Relaxed point defects in CuAl5O8 (F-43m)

Each is one defect in a periodic cell, named by the atoms that it adds and removes. Nearby atoms may have rearranged, and its site needn't be the most stable one. Unless it was free, the lattice is the bulk crystal's, which may come from another functional.

Al in place of one O atom (Al31Cu6O47, charge +3), loosely relaxed in r2SCAN:
84
Lattice="8.0191 4.0096 -4.0096 4.0096 -8.0191 -4.0096 -4.0096 -4.0096 -8.0191" pbc="T T T"
O 7.169 -6.856 -14.926
O 5.2 -6.905 -13.248
O 6.875 -5.13 -13.153
O 2.91 -9.123 -13.131
Al 5.036 -5.053 -13.087
Al 6.991 -6.98 -13.003
O 4.934 -3.092 -12.958
Cu 4.049 -7.917 -12.202
Cu 3.971 -0.606 -12.124
O 7.027 -7.096 -11.082
O 4.929 -4.992 -11.098
O 3.079 -3.074 -11.114
O 1.112 -8.989 -11.039
O 9.093 -5.139 -10.988
Al 3.006 -5.027 -10.985
Al 5.014 -3.048 -11.01
Al 1.04 -10.926 -10.86
Al 1.021 -6.952 -10.896
O 1.185 -5.148 -10.875
O 6.823 -2.853 -10.899
O 2.916 -7.051 -10.781
O 5.237 -0.796 -10.829
Al 3.01 -9.032 -10.411
Al 6.012 -6.017 -9.995
Al 2.002 -2.013 -10.026
O 5.077 -2.843 -9.202
O 1.191 -6.818 -9.056
O 2.939 -5.063 -9.138
Al 8.983 -5.056 -9.132
O 6.894 -1.155 -9.101
Al 1.079 -4.98 -9.015
O 8.959 -3.082 -8.955
Al -0.96 -2.955 -9.009
Al 6.948 -2.986 -9.032
Al 5.041 -1.036 -8.952
O 4.849 0.862 -8.966
O 4.981 -7.04 -8.862
Al 3.043 -6.849 -8.876
O -0.9 -4.9 -8.87
O 7.062 -4.933 -8.948
O 0.95 -3.047 -8.89
O 3.023 -0.954 -8.924
Cu -0.055 -7.932 -8.071
Cu 4.086 -3.956 -7.907
Al 2.918 -9.069 -7.099
O 8.965 -4.943 -7.102
O 7.069 -3.094 -7.085
O 4.937 -0.943 -7.067
Al 5.036 1.043 -7.058
O 3.102 -7.032 -6.993
Al 6.99 -5.047 -6.983
O 0.95 -4.889 -7.01
Al 9.059 -3.008 -7.047
O -0.971 -2.888 -7.026
Al 2.984 -0.992 -6.959
O 6.878 1.119 -6.956
Al 5.028 -6.999 -6.855
Al -0.939 -5.069 -6.915
Al 1.066 -2.975 -6.889
O 2.87 -2.819 -6.858
O 9.174 -1.182 -6.925
O 5.13 -5.168 -6.806
O 0.952 -1.085 -6.767
Al 6.013 -2.008 -6.017
Al 2.014 -5.97 -5.932
O 6.784 2.876 -5.272
O 5.101 1.115 -5.199
O 2.941 -1.068 -5.113
Al 6.94 0.997 -5.11
Al 5.066 -4.962 -5.011
Al 3.032 -2.923 -5.001
O 1.192 -2.817 -5.048
O 3.122 -4.906 -4.878
O 4.977 -3.056 -4.879
Al 1.159 -0.967 -4.858
O 7.096 -0.966 -4.941
O 5.158 -6.863 -4.842
Cu 0.055 -4.018 -4.04
Cu 4.078 0.091 -3.905
O 3.126 -3.06 -3.009
O 0.973 -0.903 -2.977
Al 2.943 -4.972 -2.947
O 2.849 1.118 -2.789
Al 2.045 -2.001 -1.917

Al in place of one O atom (Al31Cu6O47, charge -1), loosely relaxed in r2SCAN:
84
Lattice="8.0191 4.0096 -4.0096 4.0096 -8.0191 -4.0096 -4.0096 -4.0096 -8.0191" pbc="T T T"
O 6.854 -6.86 -14.951
O 5.011 -6.958 -13.2
O 6.772 -5.183 -13.168
Al 6.889 -7.031 -13.101
Al 4.942 -5.085 -13.105
O 4.887 -3.099 -12.974
Cu 3.84 -8.711 -12.885
O 0.722 -8.682 -11.132
O 7.014 -7.078 -11.114
O 4.889 -4.972 -11.12
O 3.003 -3.073 -11.12
O 9.192 -5.12 -11.006
Al 2.964 -5.028 -10.982
Al 4.944 -3.026 -11.01
Al 0.896 -6.912 -10.918
O 1.142 -5.141 -10.857
O 6.819 -3.004 -10.915
O 5.089 -1.192 -10.927
Al 2.949 -8.724 -10.791
O 2.906 -6.924 -10.771
Al 6.021 -5.964 -10.049
Al 1.695 -1.921 -9.995
Al 9.095 -4.969 -9.193
O 5.072 -2.962 -9.157
O 6.792 -1.162 -9.21
O 1.192 -6.867 -9.061
O 2.948 -5.062 -9.124
Al -0.878 -2.992 -9.062
Al 6.937 -3.014 -9.065
Al 4.895 -1.16 -9.05
O -0.907 -5.083 -8.992
Al 1.081 -5.075 -8.985
O 7.102 -4.934 -9.005
O 8.925 -3.014 -9.047
O 2.982 -0.977 -8.952
O 5.057 -6.927 -8.879
Al 3.068 -6.821 -8.868
O 1.035 -3.278 -8.873
O 4.785 0.742 -8.906
O 3.315 -8.605 -8.79
Cu -0.047 -8.071 -8.155
Cu 4.074 -4.065 -7.805
O 9.076 -4.846 -7.399
O -0.793 -3.46 -7.219
O 7.086 -3.02 -7.158
Al -1.024 -5.241 -7.092
Al 9.025 -2.951 -7.08
O 4.901 -0.967 -7.089
Al 3.035 -9.018 -7.021
O 3.183 -6.953 -6.954
O 0.996 -5.058 -7.047
Al 7.174 -5.126 -7.049
Al 1.031 -3.076 -6.957
Al 2.892 -0.996 -7.015
Al 5.025 1.02 -7.037
Al 5.101 -6.91 -6.882
O 2.831 -2.829 -6.893
O 0.934 -1.078 -6.877
O 9.071 -1.089 -6.949
O 6.898 1.134 -6.918
O 5.344 -5.059 -6.747
Al 5.986 -2.018 -6.047
Al 2.059 -5.968 -5.95
Al -1.824 -2.782 -5.896
O 2.866 -1.049 -5.174
O 5.123 1.172 -5.222
O 6.944 2.918 -5.206
O 1.133 -2.815 -5.111
O 5.298 -6.78 -5.042
Al 2.985 -2.933 -5.036
O 7.037 -0.956 -4.957
Al 6.959 1.06 -5.04
O 3.027 -4.862 -4.936
Al 5.261 -4.91 -4.879
O 4.891 -2.944 -4.948
Al 1.09 -0.937 -4.937
Cu -0.132 -3.957 -4.191
Cu 4.076 -7.936 -4.043
Cu 4.128 0.027 -4.03
O 2.971 -2.969 -3.079
Al 2.934 -4.992 -3
O 0.987 -0.88 -2.997
O 2.914 1.058 -2.887
Al 1.952 -2.011 -1.967

Al in place of one O atom (Al31Cu6O47, charge -3), loosely relaxed in r2SCAN:
84
Lattice="8.0191 4.0096 -4.0096 4.0096 -8.0191 -4.0096 -4.0096 -4.0096 -8.0191" pbc="T T T"
O 6.906 -6.832 -14.997
O 5.256 -6.813 -13.25
O 6.888 -5.07 -13.183
Al 7.085 -6.924 -13.139
Al 5.055 -5.006 -13.093
O 4.95 -3.096 -13.018
Al 3.213 -8.832 -12.606
Cu 8.022 -4.019 -11.981
Cu 3.986 -0.07 -12.006
Cu 4.513 -7.485 -11.597
O 3.142 -3.181 -11.229
O 7.094 -7.017 -11.123
O 4.982 -4.96 -11.094
O 0.736 -8.86 -11.036
Al 0.963 -6.968 -10.976
Al 2.941 -4.961 -10.963
Al 4.957 -2.998 -10.997
O 9.169 -5.176 -10.946
O 1.088 -5.127 -10.856
O 6.836 -2.929 -10.91
O 5.112 -1.17 -10.908
O 2.846 -6.79 -10.826
Al 2.113 -9.909 -10.339
Al 6.038 -6.01 -10.04
Al 1.362 -1.564 -9.597
O 5.094 -2.901 -9.165
O 6.856 -1.186 -9.158
O 1.101 -6.889 -9.129
O 2.887 -5.138 -9.102
Al 9.092 -5.07 -9.097
Al -1.129 -3.093 -9.071
Al 6.937 -3.003 -9.059
Al 4.996 -1.034 -9.059
O 4.965 0.997 -9.08
O 3.098 -8.937 -8.975
O 4.944 -7.088 -8.962
Al 2.949 -6.981 -9.028
Al 1.049 -5.051 -9.021
O -0.982 -5 -8.962
O 7.081 -4.973 -8.974
O 8.974 -3.092 -9.044
O 2.986 -0.867 -8.976
O 0.983 -3.224 -8.862
Cu 4.013 -3.984 -7.976
O 9.023 -4.886 -7.251
O 7.165 -3.059 -7.225
O 4.85 -0.837 -7.235
O 3.055 -7.117 -7.115
O 0.941 -5.032 -7.078
Al 9.081 -2.959 -7.098
Al 5.072 0.979 -7.074
Al 2.977 -9.116 -7.044
Al 4.999 -7.036 -7.035
O 5.086 -5.222 -6.958
Al -1.053 -5.114 -6.967
Al 6.966 -5.112 -7.006
O -0.882 -3.298 -7.003
Al 1.031 -3.029 -6.971
Al 3.064 -1.022 -6.98
O 2.879 -2.879 -6.871
O 9.137 -1.105 -6.939
O 6.914 1.082 -6.926
O 1.23 -1.132 -6.836
Al 2.007 -6.047 -6.047
Al 6.459 -2.676 -5.573
O 5.019 -6.986 -5.216
O 5.148 1.109 -5.211
O 6.922 2.841 -5.21
Al 4.939 -5.115 -5.092
O 1.137 -2.872 -5.133
O 2.889 -1.087 -5.11
Al 6.972 0.967 -5.056
O 3.036 -4.95 -4.992
Al 2.976 -2.922 -5.039
Al 1.049 -1.031 -5.038
O 4.795 -2.997 -4.864
O 7.136 -1.043 -4.948
Cu -0.015 -4.051 -4.113
Cu 4.081 0.06 -4.023
O 2.986 -3.031 -3.078
O 0.913 -0.965 -3.106
Al 2.931 -4.987 -2.993
O 2.807 1.024 -2.92
Al 1.954 -2.011 -2.013

Al in place of one O atom (Al31Cu6O47, charge -2, atomic moments summing to 0.6 μB), loosely relaxed in r2SCAN:
84
Lattice="8.0191 4.0096 -4.0096 4.0096 -8.0191 -4.0096 -4.0096 -4.0096 -8.0191" pbc="T T T"
O 6.904 -6.846 -14.994
O 5.217 -6.841 -13.254
O 6.875 -5.089 -13.181
Al 7.059 -6.938 -13.141
Al 5.043 -5.012 -13.104
O 4.932 -3.101 -13.002
Al 3.329 -8.748 -12.63
Cu 7.998 -4.036 -11.98
Cu 4.008 -0.049 -12.034
Cu 4.567 -7.39 -11.537
O 3.103 -3.169 -11.198
O 7.078 -7.032 -11.13
O 4.96 -4.976 -11.096
O 0.758 -8.89 -11.029
Al 0.948 -6.982 -10.968
O 9.179 -5.176 -10.964
Al 2.923 -4.981 -10.972
Al 4.944 -2.994 -10.991
O 2.833 -6.849 -10.851
O 1.078 -5.147 -10.867
O 6.822 -2.928 -10.924
O 5.094 -1.167 -10.903
Al 2.051 -9.975 -10.23
Al 6.061 -5.987 -10.025
Al 1.455 -1.664 -9.705
O 5.088 -2.921 -9.158
O 6.85 -1.179 -9.168
O 1.098 -6.906 -9.123
O 2.885 -5.158 -9.12
Al 9.099 -5.057 -9.127
O 8.977 -3.084 -9.06
Al 6.941 -2.996 -9.085
Al 4.995 -1.061 -9.051
O 4.955 0.986 -9.061
O 3.097 -8.943 -8.981
O 4.957 -7.075 -8.955
Al 2.945 -6.991 -9.029
Al 1.036 -5.073 -9.024
O -0.986 -4.998 -8.953
O 7.099 -4.956 -8.985
Al -1.094 -3.073 -9.027
O 2.994 -0.879 -8.977
O 0.969 -3.246 -8.873
Cu 4.002 -4.042 -7.962
O 9.03 -4.887 -7.289
O 7.166 -3.053 -7.253
O 4.851 -0.856 -7.218
O 3.082 -7.104 -7.114
O 0.93 -5.027 -7.078
Al 9.082 -2.959 -7.112
Al 5.078 0.973 -7.056
Al 2.992 -9.112 -7.035
Al 5.035 -6.997 -7.013
Al -1.07 -5.112 -6.977
Al 7.031 -5.058 -7.028
O -0.905 -3.271 -7.009
Al 1.023 -3.042 -6.976
Al 3.04 -1.034 -6.995
O 5.161 -5.163 -6.896
O 2.864 -2.884 -6.89
O 1.163 -1.131 -6.875
O 9.129 -1.11 -6.942
O 6.919 1.082 -6.92
Al 2.021 -6.034 -6.05
Al 6.4 -2.618 -5.642
O 5.066 -6.944 -5.19
O 5.134 1.112 -5.203
O 6.929 2.848 -5.208
O 1.126 -2.871 -5.14
O 2.872 -1.088 -5.137
Al 4.973 -5.083 -5.025
O 3.044 -4.947 -4.978
Al 2.961 -2.933 -5.048
Al 1.043 -1.032 -5.045
Al 6.96 0.979 -5.049
O 4.784 -3.022 -4.865
O 7.121 -1.036 -4.938
Cu -0.022 -4.048 -4.112
Cu 4.038 0.047 -4.019
O 2.986 -3.045 -3.071
O 0.928 -0.945 -3.105
Al 2.925 -5 -2.993
O 2.86 1.093 -2.875
Al 1.949 -2.013 -2.004

Al in place of one Cu atom (Al31Cu5O48, charge +2), loosely relaxed in r2SCAN:
84
Lattice="8.0191 4.0096 -4.0096 4.0096 -8.0191 -4.0096 -4.0096 -4.0096 -8.0191" pbc="T T T"
O 6.994 -7.005 -15.026
O 5.177 -6.922 -13.207
O 6.915 -5.178 -13.203
O 2.834 -9.187 -13.138
Al 5.055 -5.067 -13.082
Al 7.001 -7.001 -13.041
O 4.95 -3.072 -12.977
Cu 4.013 -8.023 -12.068
Cu 8.003 -4.027 -12.023
O 0.93 -8.976 -11.1
O 7.099 -7.075 -11.094
O 4.949 -4.951 -11.118
O 3.078 -3.058 -11.104
Al 1.04 -6.981 -11
Al 2.978 -5.059 -11.002
Al 5.025 -3.003 -11.021
O 5.028 -1.02 -11.014
O 2.886 -6.904 -10.914
O 1.128 -5.134 -10.91
O 9.18 -5.108 -10.861
O 6.85 -2.845 -10.932
Al 2.033 -9.993 -10.002
Al 6.005 -6.019 -10.026
Al 1.975 -2.035 -9.998
O 2.89 -5.132 -9.152
O 5.103 -2.835 -9.197
O 6.849 -1.102 -9.189
Al 2.975 -6.979 -9.066
O 1.122 -6.898 -9.147
Al 1.041 -5.049 -9.065
Al 6.954 -2.964 -9.07
O 4.938 -7.087 -8.951
Al 9.018 -5.025 -9.038
O -0.957 -4.945 -8.958
O 8.947 -3.071 -8.961
Al -1.025 -2.993 -9.038
Al 5.026 -1.011 -9.03
O 3.078 -0.929 -8.975
O 4.949 0.944 -8.96
O 3.084 -8.942 -8.94
O 7.065 -4.936 -8.949
O 0.916 -3.087 -8.946
Cu 4.049 -4.006 -8.025
Cu 8.003 -0.012 -8.008
O 3.07 -7.085 -7.066
O 0.915 -4.932 -7.099
O 8.948 -4.948 -7.085
O -0.957 -3.074 -7.087
O 7.064 -3.083 -7.097
O 4.948 -0.914 -7.082
Al 2.989 -9.032 -7.002
Al 5.021 -7.003 -7.011
Al 6.951 -5.056 -6.977
Al -1.021 -5.026 -7.008
Al 1.04 -2.967 -6.983
Al 9.016 -2.995 -7.006
Al 2.977 -1.03 -6.973
Al 5.054 1.05 -6.965
O 5.098 -5.181 -6.852
O 2.89 -2.88 -6.899
O 9.18 -1.173 -6.924
O 1.128 -1.122 -6.899
O 6.915 1.17 -6.855
Al 1.972 -5.985 -6.047
Al 6.004 -2.005 -6.013
Al 2.975 -2.964 -5.052
O 1.123 -2.884 -5.134
O 2.885 -1.117 -5.128
Al 1.039 -1.031 -5.053
O 5.178 1.175 -5.111
O 5.025 -7 -5.034
Al 5.021 -5.02 -5.03
O 7.099 -0.939 -4.957
Al 7.002 1.008 -5.032
O 6.994 2.994 -5.028
O 3.07 -4.968 -4.947
O 4.939 -3.081 -4.946
Cu 4.015 0.036 -4.008
O 3.084 -3.092 -3.091
O 0.93 -0.932 -3.056
Al 2.989 -5.03 -3.001
O 2.834 1.106 -2.844
Al 2.032 -2.03 -2.04
Al 0.002 0 -0.004
